Relaxed structures from a DFT study of a neutral Sb atom on Si's site in H-covered Si(001)-2×1, strained by −3.0% in its plane

They can include metastable forms, forms that only their symmetry keeps from distorting, and reference structures, such as a clean host or a free molecule. Many lattices were held, and may come from another functional. Learned potentials proposed many of the starting structures, and made any amorphous part.

A slab (48 H, 1 Sb and 223 Si atoms, net moment 1 μB), relaxed in r2SCAN+rVV10 with the first 64 atoms held:
272
Lattice="14.9135 0 0 0 14.9135 0 0 0 32.5" pbc="T T F"
H 1.111 1.864 6
H 2.618 1.864 6
H 4.839 1.864 6
H 6.346 1.864 6
H 8.568 1.864 6
H 10.074 1.864 6
H 12.296 1.864 6
H 13.803 1.864 6
H 1.111 5.593 6
H 2.618 5.593 6
H 4.839 5.593 6
H 6.346 5.593 6
H 8.568 5.593 6
H 10.074 5.593 6
H 12.296 5.593 6
H 13.803 5.593 6
H 1.111 9.321 6
H 2.618 9.321 6
H 4.839 9.321 6
H 6.346 9.321 6
H 8.568 9.321 6
H 10.074 9.321 6
H 12.296 9.321 6
H 13.803 9.321 6
H 1.111 13.049 6
H 2.618 13.049 6
H 4.839 13.049 6
H 6.346 13.049 6
H 8.568 13.049 6
H 10.074 13.049 6
H 12.296 13.049 6
H 13.803 13.049 6
Si 0 1.864 6.993
Si 3.728 1.864 6.993
Si 7.457 1.864 6.993
Si 11.185 1.864 6.993
Si 0 5.593 6.993
Si 3.728 5.593 6.993
Si 7.457 5.593 6.993
Si 11.185 5.593 6.993
Si 0 9.321 6.993
Si 3.728 9.321 6.993
Si 7.457 9.321 6.993
Si 11.185 9.321 6.993
Si 0 13.049 6.993
Si 3.728 13.049 6.993
Si 7.457 13.049 6.993
Si 11.185 13.049 6.993
Si 0 0 8.38
Si 3.728 0 8.38
Si 7.457 0 8.38
Si 11.185 0 8.38
Si 0 3.728 8.38
Si 3.728 3.728 8.38
Si 7.457 3.728 8.38
Si 11.185 3.728 8.38
Si 0 7.457 8.38
Si 3.728 7.457 8.38
Si 7.457 7.457 8.38
Si 11.185 7.457 8.38
Si 0 11.185 8.38
Si 3.728 11.185 8.38
Si 7.457 11.185 8.38
Si 11.185 11.185 8.38
Si 1.865 0.001 9.762
Si 5.592 0 9.768
Si 9.322 0 9.762
Si 13.048 0 9.768
Si 1.865 3.729 9.763
Si 5.592 3.729 9.768
Si 9.321 3.728 9.763
Si 13.049 3.728 9.768
Si 1.865 7.457 9.762
Si 5.591 7.457 9.768
Si 9.322 7.456 9.762
Si 13.048 7.456 9.768
Si 1.864 11.186 9.763
Si 5.592 11.185 9.768
Si 9.321 11.185 9.763
Si 13.049 11.185 9.768
Si 1.865 1.865 11.147
Si 9.321 1.864 11.147
Si 1.865 5.594 11.148
Si 9.321 5.592 11.147
Si 1.864 9.321 11.147
Si 9.32 9.32 11.147
Si 1.864 13.05 11.147
Si 9.321 13.049 11.146
Si 5.591 1.864 11.157
Si 13.048 1.864 11.157
Si 5.591 5.593 11.158
Si 13.048 5.592 11.157
Si 5.591 9.321 11.157
Si 13.048 9.32 11.157
Si 5.591 13.05 11.157
Si 13.048 13.049 11.157
Si 0.005 1.864 12.537
Si 3.722 1.864 12.54
Si 7.462 1.864 12.538
Si 11.178 1.863 12.54
Si 0.005 5.593 12.538
Si 3.721 5.593 12.541
Si 7.462 5.594 12.538
Si 11.178 5.592 12.54
Si 0.004 9.32 12.538
Si 3.721 9.32 12.54
Si 7.462 9.32 12.538
Si 11.177 9.319 12.54
Si 0.004 13.049 12.537
Si 3.722 13.05 12.54
Si 11.178 13.049 12.539
Si 7.462 13.05 12.538
Si 0.008 0 13.923
Si 3.717 0 13.928
Si 7.465 0 13.925
Si 11.173 -0.001 13.927
Si 0.009 3.729 13.924
Si 3.717 3.728 13.927
Si 7.466 3.729 13.924
Si 11.172 3.728 13.926
Si 0.007 7.456 13.926
Si 3.715 7.457 13.929
Si 7.464 7.457 13.926
Si 11.172 7.455 13.927
Si 0.007 11.184 13.925
Si 3.713 11.185 13.926
Si 7.464 11.185 13.924
Si 11.17 11.184 13.925
Si 1.86 0 15.33
Si 5.593 0 15.295
Si 9.318 0 15.334
Si 1.862 3.729 15.333
Si 5.592 3.729 15.293
Si 9.318 3.727 15.334
Si 13.047 3.728 15.292
Si 1.86 7.457 15.336
Si 5.59 7.457 15.295
Si 9.317 7.456 15.335
Si 13.046 7.455 15.294
Si 1.859 11.185 15.334
Si 5.589 11.185 15.291
Si 9.316 11.185 15.333
Si 13.045 11.183 15.292
Si 13.048 14.912 15.291
Si 1.859 1.863 16.727
Si 5.591 1.866 16.674
Si 9.317 1.864 16.731
Si 13.048 1.863 16.67
Si 1.859 5.592 16.731
Si 5.588 5.592 16.673
Si 9.316 5.592 16.731
Si 13.046 5.591 16.674
Si 1.857 9.321 16.731
Si 5.586 9.322 16.672
Si 9.316 9.321 16.73
Si 13.044 9.319 16.673
Si 5.589 13.048 16.673
Si 9.316 13.049 16.73
Si 13.046 13.048 16.671
Si 1.859 13.051 16.727
Si 3.753 1.864 18.085
Si 7.424 1.863 18.093
Si 11.213 1.862 18.087
Si 14.88 1.859 18.087
Si 3.753 5.595 18.089
Si 7.422 5.587 18.09
Si 11.21 5.593 18.09
Si 14.878 5.588 18.091
Si 3.752 9.325 18.089
Si 7.421 9.322 18.088
Si 11.209 9.322 18.089
Si 14.877 9.319 18.091
Si 7.423 13.046 18.091
Si 14.88 13.047 18.088
Si 3.752 13.056 18.084
Si 11.211 13.052 18.087
Si 3.763 0.003 19.476
Si 11.229 0.001 19.477
Si 3.762 3.728 19.471
Si 7.408 3.728 19.483
Si 11.234 3.727 19.474
Si 14.87 3.722 19.473
Si 3.758 7.461 19.477
Si 7.399 7.455 19.472
Si 11.225 7.457 19.478
Si 14.861 7.453 19.478
Si 3.76 11.193 19.471
Si 7.406 11.181 19.48
Si 11.231 11.188 19.474
Si 14.868 11.184 19.474
Si 7.403 14.911 19.479
Si 14.862 14.91 19.477
Si 1.856 0.001 20.78
Si 9.317 0 20.774
Si 1.86 3.726 20.781
Si 9.324 3.717 20.776
Si 1.853 7.457 20.785
Si 9.308 7.455 20.774
Si 1.858 11.189 20.782
Si 9.321 11.194 20.775
Si 5.582 0.002 20.949
Si 5.58 3.715 20.943
Si 13.053 3.716 20.944
Si 5.583 7.458 20.945
Si 5.579 11.202 20.941
Si 13.05 11.194 20.945
Si 13.04 7.455 20.954
Si 13.044 14.912 20.953
Si 1.855 1.863 22.14
Si 9.32 1.858 22.142
Si 1.853 5.591 22.14
Si 9.335 5.591 22.13
Si 1.851 9.323 22.139
Si 9.331 9.321 22.13
Si 1.855 13.052 22.14
Si 9.318 13.053 22.139
Si 5.536 5.587 22.35
Si 5.534 9.331 22.349
Si 5.574 1.861 22.374
Si 13.052 1.861 22.373
Si 13.066 5.58 22.358
Si 13.064 9.33 22.358
Si 13.05 13.049 22.374
Si 5.573 13.055 22.373
Si 7.539 1.839 23.64
Si 11.094 1.852 23.65
Si 7.514 5.44 23.571
Si 11.112 5.543 23.641
Si 11.109 9.362 23.64
Si 7.509 9.48 23.571
Si 7.537 13.081 23.639
Si 11.091 13.055 23.648
Si 0.088 1.863 23.657
Si 3.623 1.86 23.655
Si 0.089 5.59 23.662
Si 3.611 5.587 23.667
Si 0.087 9.327 23.661
Si 3.609 9.325 23.665
Si 0.087 13.055 23.656
Si 3.622 13.052 23.654
Si 0.66 0.002 24.925
Si 3.051 -0.001 24.923
Si 8.124 0.002 24.926
Si 0.659 3.724 24.926
Si 3.049 3.718 24.926
Si 8.127 3.67 24.932
Si 10.516 3.703 24.932
Si 0.654 7.459 24.924
Si 3.047 7.457 24.925
Si 10.741 7.452 24.899
Si 0.657 11.193 24.923
Si 3.047 11.194 24.924
Si 8.123 11.249 24.931
Si 10.512 11.204 24.929
Si 10.514 14.91 24.922
Sb 8.121 7.46 25
H 0.078 0.004 26.299
H 7.533 0.004 26.297
H 0.079 3.727 26.301
H 3.632 3.72 26.3
H 7.511 3.739 26.289
H 11.092 3.723 26.308
H 0.073 7.46 26.299
H 3.634 7.456 26.298
H 11.24 7.452 26.304
H 0.077 11.192 26.299
H 3.631 11.188 26.298
H 7.507 11.186 26.288
H 11.089 11.183 26.305
H 3.637 14.911 26.295
H 11.097 14.908 26.296
H 7.465 7.458 26.577

A slab (48 H, 1 Sb and 223 Si atoms, net moment 1 μB), relaxed in r2SCAN+rVV10 with the first 64 atoms held:
272
Lattice="14.9135 0 0 0 14.9135 0 0 0 32.5" pbc="T T F"
H 1.111 1.864 6
H 2.618 1.864 6
H 4.839 1.864 6
H 6.346 1.864 6
H 8.568 1.864 6
H 10.074 1.864 6
H 12.296 1.864 6
H 13.803 1.864 6
H 1.111 5.593 6
H 2.618 5.593 6
H 4.839 5.593 6
H 6.346 5.593 6
H 8.568 5.593 6
H 10.074 5.593 6
H 12.296 5.593 6
H 13.803 5.593 6
H 1.111 9.321 6
H 2.618 9.321 6
H 4.839 9.321 6
H 6.346 9.321 6
H 8.568 9.321 6
H 10.074 9.321 6
H 12.296 9.321 6
H 13.803 9.321 6
H 1.111 13.049 6
H 2.618 13.049 6
H 4.839 13.049 6
H 6.346 13.049 6
H 8.568 13.049 6
H 10.074 13.049 6
H 12.296 13.049 6
H 13.803 13.049 6
Si 0 1.864 6.993
Si 3.728 1.864 6.993
Si 7.457 1.864 6.993
Si 11.185 1.864 6.993
Si 0 5.593 6.993
Si 3.728 5.593 6.993
Si 7.457 5.593 6.993
Si 11.185 5.593 6.993
Si 0 9.321 6.993
Si 3.728 9.321 6.993
Si 7.457 9.321 6.993
Si 11.185 9.321 6.993
Si 0 13.049 6.993
Si 3.728 13.049 6.993
Si 7.457 13.049 6.993
Si 11.185 13.049 6.993
Si 0 0 8.38
Si 3.728 0 8.38
Si 7.457 0 8.38
Si 11.185 0 8.38
Si 0 3.728 8.38
Si 3.728 3.728 8.38
Si 7.457 3.728 8.38
Si 11.185 3.728 8.38
Si 0 7.457 8.38
Si 3.728 7.457 8.38
Si 7.457 7.457 8.38
Si 11.185 7.457 8.38
Si 0 11.185 8.38
Si 3.728 11.185 8.38
Si 7.457 11.185 8.38
Si 11.185 11.185 8.38
Si 1.865 0 9.763
Si 5.592 0 9.768
Si 9.322 0 9.762
Si 13.048 0.001 9.768
Si 1.865 3.728 9.763
Si 5.592 3.728 9.768
Si 9.321 3.729 9.762
Si 13.049 3.729 9.768
Si 1.865 7.458 9.763
Si 5.592 7.457 9.768
Si 9.322 7.457 9.762
Si 13.048 7.457 9.768
Si 1.864 11.186 9.763
Si 5.592 11.185 9.768
Si 9.321 11.185 9.762
Si 13.048 11.185 9.768
Si 1.865 1.864 11.147
Si 9.321 1.865 11.146
Si 1.865 5.593 11.146
Si 9.321 5.593 11.146
Si 1.864 9.322 11.147
Si 9.321 9.321 11.147
Si 1.864 13.05 11.147
Si 9.32 13.049 11.147
Si 5.592 1.864 11.157
Si 13.049 1.864 11.157
Si 5.592 5.593 11.157
Si 13.048 5.593 11.157
Si 5.591 9.321 11.158
Si 13.048 9.322 11.158
Si 5.591 13.049 11.157
Si 13.046 13.05 11.156
Si 0.006 1.865 12.538
Si 3.723 1.863 12.54
Si 7.463 1.864 12.538
Si 11.178 1.863 12.539
Si 0.005 5.595 12.537
Si 3.722 5.593 12.539
Si 7.462 5.594 12.538
Si 11.178 5.593 12.54
Si 0.005 9.323 12.539
Si 3.722 9.322 12.54
Si 7.462 9.322 12.539
Si 11.178 9.321 12.54
Si 3.722 13.049 12.54
Si 11.177 13.049 12.54
Si 0.003 13.052 12.535
Si 7.462 13.051 12.538
Si 0.008 0 13.924
Si 3.719 0 13.928
Si 7.467 0.001 13.926
Si 11.172 0 13.927
Si 0.007 3.731 13.924
Si 3.715 3.728 13.926
Si 7.465 3.73 13.924
Si 11.172 3.728 13.926
Si 0.009 7.458 13.926
Si 3.716 7.457 13.926
Si 7.466 7.458 13.926
Si 11.173 7.457 13.927
Si 0.005 11.189 13.924
Si 3.716 11.186 13.928
Si 7.464 11.186 13.926
Si 11.169 11.185 13.927
Si 1.862 -0.001 15.331
Si 5.594 0 15.295
Si 9.319 -0.001 15.336
Si 13.047 -0.001 15.292
Si 1.861 3.731 15.332
Si 5.591 3.729 15.291
Si 9.318 3.728 15.333
Si 13.046 3.73 15.292
Si 1.862 7.459 15.333
Si 5.591 7.459 15.292
Si 9.319 7.458 15.334
Si 13.047 7.457 15.293
Si 1.859 11.192 15.33
Si 5.591 11.188 15.295
Si 9.316 11.186 15.336
Si 13.045 11.186 15.292
Si 1.857 1.864 16.722
Si 5.592 1.866 16.672
Si 9.319 1.865 16.73
Si 13.047 1.865 16.669
Si 1.862 5.595 16.727
Si 5.59 5.594 16.67
Si 9.322 5.592 16.729
Si 13.047 5.593 16.674
Si 1.856 9.328 16.722
Si 5.591 9.322 16.673
Si 9.318 9.321 16.731
Si 13.047 9.322 16.67
Si 9.32 13.049 16.734
Si 13.05 13.05 16.672
Si 1.87 13.052 16.73
Si 5.595 13.05 16.678
Si 3.751 1.859 18.078
Si 7.426 1.86 18.092
Si 11.214 1.864 18.087
Si 14.88 1.861 18.085
Si 3.757 5.598 18.087
Si 7.426 5.59 18.086
Si 11.212 5.595 18.093
Si 14.883 5.592 18.088
Si 3.748 9.338 18.077
Si 7.425 9.322 18.092
Si 11.213 9.325 18.088
Si 14.88 9.322 18.087
Si 7.428 13.048 18.097
Si 14.888 13.047 18.084
Si 3.763 13.055 18.096
Si 11.215 13.052 18.089
Si 3.777 0.008 19.484
Si 7.416 0.001 19.486
Si 11.236 0.003 19.477
Si 3.752 3.723 19.462
Si 7.413 3.73 19.475
Si 11.232 3.728 19.477
Si 14.863 3.724 19.472
Si 3.752 7.474 19.459
Si 7.412 7.451 19.475
Si 11.231 7.461 19.479
Si 14.864 7.458 19.474
Si 3.778 11.189 19.482
Si 7.415 11.181 19.485
Si 11.236 11.188 19.477
Si 14.877 11.186 19.473
Si 14.877 14.91 19.472
Si 1.867 0.001 20.782
Si 9.329 0.001 20.782
Si 1.853 3.725 20.778
Si 9.321 3.709 20.78
Si 1.855 7.466 20.779
Si 9.319 7.475 20.782
Si 1.869 11.19 20.78
Si 9.328 11.186 20.78
Si 5.576 3.69 20.922
Si 13.049 3.728 20.95
Si 5.575 7.5 20.92
Si 13.059 11.192 20.941
Si 13.06 14.907 20.941
Si 5.598 0.004 20.961
Si 13.05 7.46 20.952
Si 5.597 11.187 20.958
Si 1.867 1.865 22.139
Si 1.819 5.595 22.125
Si 9.404 5.59 22.11
Si 1.867 9.327 22.139
Si 9.331 13.05 22.139
Si 1.869 13.052 22.141
Si 9.342 1.858 22.155
Si 5.4 5.598 22.245
Si 9.338 9.328 22.153
Si 5.591 1.866 22.392
Si 13.071 1.856 22.356
Si 13.049 5.592 22.369
Si 5.588 9.325 22.389
Si 13.07 9.331 22.358
Si 13.063 13.049 22.366
Si 5.592 13.052 22.378
Si 11.131 1.839 23.647
Si 11.126 9.341 23.646
Si 11.109 13.046 23.642
Si 7.556 13.054 23.643
Si 7.564 1.824 23.657
Si 0.098 1.863 23.651
Si 3.631 1.86 23.66
Si 0.075 5.598 23.663
Si 3.563 5.593 23.655
Si 11.112 5.588 23.682
Si 0.098 9.332 23.652
Si 3.63 9.325 23.659
Si 7.56 9.369 23.654
Si 3.638 13.049 23.656
Si 0.098 13.054 23.652
Sb 7.46 5.594 23.78
Si 0.668 0.002 24.921
Si 0.652 3.728 24.919
Si 3.044 3.72 24.921
Si 10.613 3.693 24.94
Si 0.652 7.467 24.92
Si 3.044 7.466 24.92
Si 10.606 7.485 24.936
Si 0.669 11.193 24.92
Si 3.06 11.19 24.924
Si 8.145 11.216 24.925
Si 10.536 11.194 24.92
Si 3.06 14.909 24.924
Si 8.149 14.889 24.926
Si 10.539 14.9 24.92
Si 8.244 3.536 25.061
Si 8.236 7.654 25.056
H 0.086 0.005 26.294
H 3.642 -0.001 26.298
H 0.074 3.727 26.295
H 3.636 3.748 26.291
H 11.216 3.707 26.304
H 3.637 7.433 26.29
H 0.074 7.471 26.296
H 11.205 7.473 26.301
H 0.087 11.19 26.294
H 3.643 11.183 26.298
H 7.56 11.201 26.297
H 11.117 11.19 26.294
H 7.564 14.905 26.298
H 11.121 14.9 26.294
H 7.648 3.579 26.425
H 7.641 7.607 26.421

A slab (48 H, 1 Sb and 223 Si atoms, net moment 1 μB), relaxed in r2SCAN+rVV10 with the first 64 atoms held:
272
Lattice="14.9135 0 0 0 14.9135 0 0 0 32.5" pbc="T T F"
H 1.111 1.864 6
H 2.618 1.864 6
H 4.839 1.864 6
H 6.346 1.864 6
H 8.568 1.864 6
H 10.074 1.864 6
H 12.296 1.864 6
H 13.803 1.864 6
H 1.111 5.593 6
H 2.618 5.593 6
H 4.839 5.593 6
H 6.346 5.593 6
H 8.568 5.593 6
H 10.074 5.593 6
H 12.296 5.593 6
H 13.803 5.593 6
H 1.111 9.321 6
H 2.618 9.321 6
H 4.839 9.321 6
H 6.346 9.321 6
H 8.568 9.321 6
H 10.074 9.321 6
H 12.296 9.321 6
H 13.803 9.321 6
H 1.111 13.049 6
H 2.618 13.049 6
H 4.839 13.049 6
H 6.346 13.049 6
H 8.568 13.049 6
H 10.074 13.049 6
H 12.296 13.049 6
H 13.803 13.049 6
Si 0 1.864 6.993
Si 3.728 1.864 6.993
Si 7.457 1.864 6.993
Si 11.185 1.864 6.993
Si 0 5.593 6.993
Si 3.728 5.593 6.993
Si 7.457 5.593 6.993
Si 11.185 5.593 6.993
Si 0 9.321 6.993
Si 3.728 9.321 6.993
Si 7.457 9.321 6.993
Si 11.185 9.321 6.993
Si 0 13.049 6.993
Si 3.728 13.049 6.993
Si 7.457 13.049 6.993
Si 11.185 13.049 6.993
Si 0 0 8.38
Si 3.728 0 8.38
Si 7.457 0 8.38
Si 11.185 0 8.38
Si 0 3.728 8.38
Si 3.728 3.728 8.38
Si 7.457 3.728 8.38
Si 11.185 3.728 8.38
Si 0 7.457 8.38
Si 3.728 7.457 8.38
Si 7.457 7.457 8.38
Si 11.185 7.457 8.38
Si 0 11.185 8.38
Si 3.728 11.185 8.38
Si 7.457 11.185 8.38
Si 11.185 11.185 8.38
Si 1.865 0 9.763
Si 5.592 0 9.767
Si 9.322 0 9.762
Si 13.048 0.001 9.767
Si 1.864 3.729 9.763
Si 5.592 3.728 9.769
Si 9.321 3.727 9.763
Si 13.049 3.728 9.768
Si 1.865 7.457 9.762
Si 5.592 7.457 9.768
Si 9.322 7.456 9.763
Si 13.048 7.457 9.768
Si 1.864 11.185 9.763
Si 5.592 11.185 9.768
Si 9.321 11.185 9.763
Si 13.049 11.184 9.767
Si 1.864 1.864 11.147
Si 9.321 1.863 11.148
Si 1.864 5.594 11.148
Si 9.322 5.592 11.147
Si 1.864 9.321 11.147
Si 9.321 9.32 11.147
Si 1.865 13.049 11.147
Si 9.321 13.049 11.147
Si 5.591 1.864 11.158
Si 13.048 1.864 11.157
Si 5.591 5.593 11.157
Si 13.048 5.592 11.157
Si 5.592 9.321 11.158
Si 13.048 9.32 11.157
Si 5.591 13.05 11.157
Si 13.048 13.049 11.153
Si 0.005 1.864 12.538
Si 3.722 1.862 12.54
Si 7.462 1.863 12.539
Si 11.179 1.862 12.541
Si 0.005 5.594 12.539
Si 3.722 5.592 12.541
Si 7.462 5.593 12.538
Si 11.179 5.592 12.54
Si 0.005 9.32 12.539
Si 3.722 9.32 12.54
Si 7.462 9.32 12.539
Si 11.179 9.319 12.541
Si 0.003 13.05 12.535
Si 3.722 13.049 12.54
Si 7.462 13.05 12.538
Si 11.181 13.048 12.537
Si 3.717 -0.001 13.928
Si 7.465 -0.001 13.927
Si 0.007 3.729 13.925
Si 3.715 3.727 13.926
Si 7.467 3.728 13.924
Si 11.174 3.727 13.926
Si 0.007 7.457 13.927
Si 3.715 7.456 13.929
Si 7.466 7.457 13.926
Si 11.174 7.455 13.928
Si 0.006 11.187 13.923
Si 3.716 11.184 13.926
Si 7.465 11.186 13.925
Si 11.174 11.185 13.924
Si 0.007 14.912 13.924
Si 11.176 14.91 13.926
Si 13.049 -0.001 15.296
Si 1.861 3.728 15.333
Si 5.591 3.725 15.291
Si 9.32 3.726 15.332
Si 13.048 3.728 15.295
Si 1.861 7.458 15.335
Si 5.591 7.458 15.293
Si 9.32 7.456 15.334
Si 13.048 7.455 15.297
Si 1.859 11.19 15.329
Si 5.59 11.185 15.294
Si 9.321 11.188 15.329
Si 13.047 11.183 15.294
Si 1.86 14.909 15.33
Si 5.591 14.911 15.296
Si 9.322 14.907 15.33
Si 1.853 1.86 16.723
Si 5.59 1.864 16.674
Si 9.328 1.857 16.723
Si 13.048 1.864 16.676
Si 1.858 5.592 16.73
Si 5.59 5.591 16.668
Si 9.322 5.59 16.73
Si 13.047 5.591 16.677
Si 1.853 9.328 16.723
Si 5.59 9.321 16.674
Si 9.326 9.325 16.723
Si 13.046 9.32 16.676
Si 1.863 13.049 16.732
Si 5.59 13.047 16.679
Si 9.317 13.047 16.732
Si 13.047 13.047 16.674
Si 7.434 1.843 18.078
Si 3.746 1.852 18.078
Si 11.213 1.864 18.093
Si 14.881 1.863 18.094
Si 3.757 5.595 18.085
Si 7.423 5.586 18.085
Si 11.212 5.592 18.095
Si 14.881 5.589 18.096
Si 3.745 9.34 18.079
Si 7.433 9.331 18.08
Si 11.212 9.322 18.094
Si 14.88 9.32 18.094
Si 7.424 13.042 18.096
Si 11.211 13.05 18.089
Si 14.882 13.046 18.089
Si 3.755 13.052 18.096
Si 3.768 0.002 19.486
Si 11.226 -0.001 19.479
Si 3.735 3.72 19.457
Si 7.446 3.711 19.456
Si 11.23 3.729 19.483
Si 14.865 3.726 19.484
Si 3.734 7.47 19.456
Si 7.444 7.461 19.457
Si 11.228 7.456 19.483
Si 14.864 7.454 19.482
Si 3.767 11.189 19.488
Si 7.411 11.18 19.488
Si 11.226 11.188 19.479
Si 14.866 11.185 19.48
Si 7.409 14.907 19.485
Si 14.865 14.909 19.477
Si 1.857 -0.001 20.784
Si 1.853 3.725 20.799
Si 9.327 3.721 20.797
Si 1.853 7.462 20.797
Si 9.325 7.457 20.798
Si 1.857 11.188 20.786
Si 9.321 11.184 20.786
Si 9.319 14.909 20.784
Si 5.591 3.57 20.854
Si 5.588 7.61 20.855
Si 13.046 11.191 20.948
Si 13.046 14.906 20.947
Si 13.047 3.725 20.958
Si 13.046 7.457 20.957
Si 5.589 11.196 20.96
Si 5.589 14.899 20.96
Si 1.85 1.859 22.149
Si 9.325 1.856 22.15
Si 9.325 9.323 22.149
Si 9.318 13.047 22.145
Si 1.857 13.052 22.145
Si 1.819 5.593 22.153
Si 9.36 5.589 22.154
Si 1.85 9.327 22.15
Si 5.588 1.828 22.407
Si 13.047 1.853 22.363
Sb 5.589 5.59 22.422
Si 13.046 5.591 22.374
Si 13.045 9.33 22.363
Si 5.588 9.354 22.408
Si 5.589 13.047 22.388
Si 13.046 13.049 22.373
Si 11.103 1.846 23.652
Si 0.075 1.852 23.656
Si 3.615 1.859 23.665
Si 7.561 1.86 23.668
Si 0.064 5.595 23.681
Si 11.116 5.588 23.681
Si 0.073 9.336 23.654
Si 3.615 9.323 23.667
Si 7.56 9.323 23.667
Si 11.102 9.329 23.653
Si 3.628 13.047 23.655
Si 7.549 13.048 23.658
Si 11.092 13.045 23.652
Si 0.086 13.052 23.655
Si 3.455 5.592 23.799
Si 7.724 5.59 23.799
Si 0.606 3.711 24.94
Si 10.575 3.704 24.939
Si 0.605 7.479 24.941
Si 10.571 7.472 24.94
Si 0.656 11.193 24.925
Si 3.047 11.192 24.928
Si 8.13 11.191 24.928
Si 10.521 11.186 24.924
Si 0.659 14.909 24.927
Si 3.05 14.904 24.927
Si 8.131 14.904 24.929
Si 10.522 14.903 24.923
Si 2.994 3.668 24.991
Si 8.186 3.668 24.993
Si 2.993 7.514 24.992
Si 8.183 7.514 24.992
H 0.077 0 26.301
H 0.006 3.711 26.306
H 11.179 3.7 26.303
H 0.003 7.482 26.306
H 11.174 7.475 26.304
H 0.074 11.191 26.299
H 3.634 11.184 26.3
H 7.547 11.184 26.302
H 11.106 11.182 26.297
H 3.637 14.911 26.299
H 7.547 14.912 26.302
H 11.107 14.904 26.296
H 3.582 3.673 26.361
H 7.603 3.674 26.365
H 3.579 7.509 26.363
H 7.6 7.511 26.364
